Relaxed point defects in ScTaO4 (Pbcn)

Each is one defect in a periodic cell, named by the atoms that it adds and removes. Nearby atoms may have rearranged, and its site needn't be the most stable one. Unless it was free, the lattice is the bulk crystal's, which may come from another functional.

One O vacancy (O63Sc16Ta16), relaxed in r2SCAN:
95
Lattice="0 0 10.0356 -9.0491 0 -15.0535 -9.0491 -12.1594 -15.0535" pbc="T T T"
O -16.954 -11.382 -27.131
O -14.602 -9.78 -22.957
O -16.966 -11.372 -22.096
Ta -15.77 -10.083 -21.406
O -14.717 -11.379 -20.526
O -14.807 -8.511 -20.382
O -12.518 -9.774 -19.738
O -12.447 -6.862 -19.596
Sc -13.554 -11.304 -18.813
Ta -13.564 -8.197 -18.815
O -14.601 -9.773 -17.885
O -12.337 -8.46 -17.233
O -12.417 -11.373 -17.09
O -12.431 -5.295 -17.092
Ta -15.822 -10.064 -16.316
Ta -11.288 -10.043 -16.319
Sc -11.273 -6.936 -16.313
O -14.691 -11.373 -15.53
O -10.152 -11.352 -15.52
O -10.159 -5.289 -15.52
O -14.773 -8.465 -15.393
O -10.213 -8.465 -15.396
O -10.087 -2.388 -15.38
O -12.494 -9.762 -14.734
O -12.431 -6.857 -14.605
Sc -13.519 -11.306 -13.826
Sc -9.041 -11.263 -13.795
Ta -13.55 -8.168 -13.819
Ta -9.029 -8.147 -13.785
Sc -11.302 -5.22 -13.795
O -10.224 -6.875 -13.009
O -10.103 -9.77 -12.861
O -10.251 -3.692 -12.874
O -12.376 -8.467 -12.217
O -7.819 -8.462 -12.246
O -7.989 -2.388 -12.217
O -12.441 -11.37 -12.072
O -12.446 -5.288 -12.077
O -7.915 -5.299 -12.084
Ta -11.294 -10.055 -11.295
Sc -11.327 -6.939 -11.286
Ta -9.037 -3.981 -11.288
Sc -9.042 -0.862 -11.3
O -10.178 -11.379 -10.506
O -10.172 -5.295 -10.511
O -10.257 -8.466 -10.371
O -10.09 -2.387 -10.366
O -7.989 -9.779 -9.723
O -7.828 -3.697 -9.708
O -7.908 -6.868 -9.575
O -7.906 -0.786 -9.568
Sc -9.042 -11.309 -8.788
Ta -9.036 -8.188 -8.791
Sc -11.305 -5.222 -8.784
Sc -6.778 -5.224 -8.779
Ta -6.773 -2.101 -8.783
O -10.159 -6.862 -8.009
O -5.644 -6.872 -7.999
O -5.646 -0.775 -8.006
O -10.086 -9.777 -7.873
O -10.247 -3.696 -7.859
O -5.732 -3.691 -7.859
O -7.823 -8.484 -7.213
O -7.987 -2.378 -7.196
O -7.91 -5.302 -7.054
Sc -6.781 -6.965 -6.274
Ta -9.032 -3.974 -6.277
Ta -4.522 -3.973 -6.271
Sc -9.045 -0.855 -6.258
Sc -4.514 -0.86 -6.279
O -5.646 -5.303 -5.497
O -5.569 -2.38 -5.351
O -7.823 -3.692 -4.691
O -3.307 -3.695 -4.689
O -7.907 -6.865 -4.557
O -3.379 -0.787 -4.55
O -7.908 -0.772 -4.537
Sc -6.762 -5.215 -3.766
Ta -6.782 -2.099 -3.765
O -5.645 -6.867 -2.987
O -5.646 -0.786 -2.981
O -5.723 -3.693 -2.84
O -3.46 -2.389 -2.18
Sc -6.766 -6.935 -1.258
Ta -4.508 -3.979 -1.254
Sc -4.511 -0.867 -1.262
O -5.644 -5.295 -0.472
O -5.566 -2.384 -0.331
O -3.307 -3.696 0.329
O -3.371 -0.787 0.459
Ta -2.246 -2.108 1.258
O -1.134 -0.783 2.042
O -3.47 -2.384 2.838
Ta -2.248 -2.106 6.269
O -1.124 -0.788 7.06
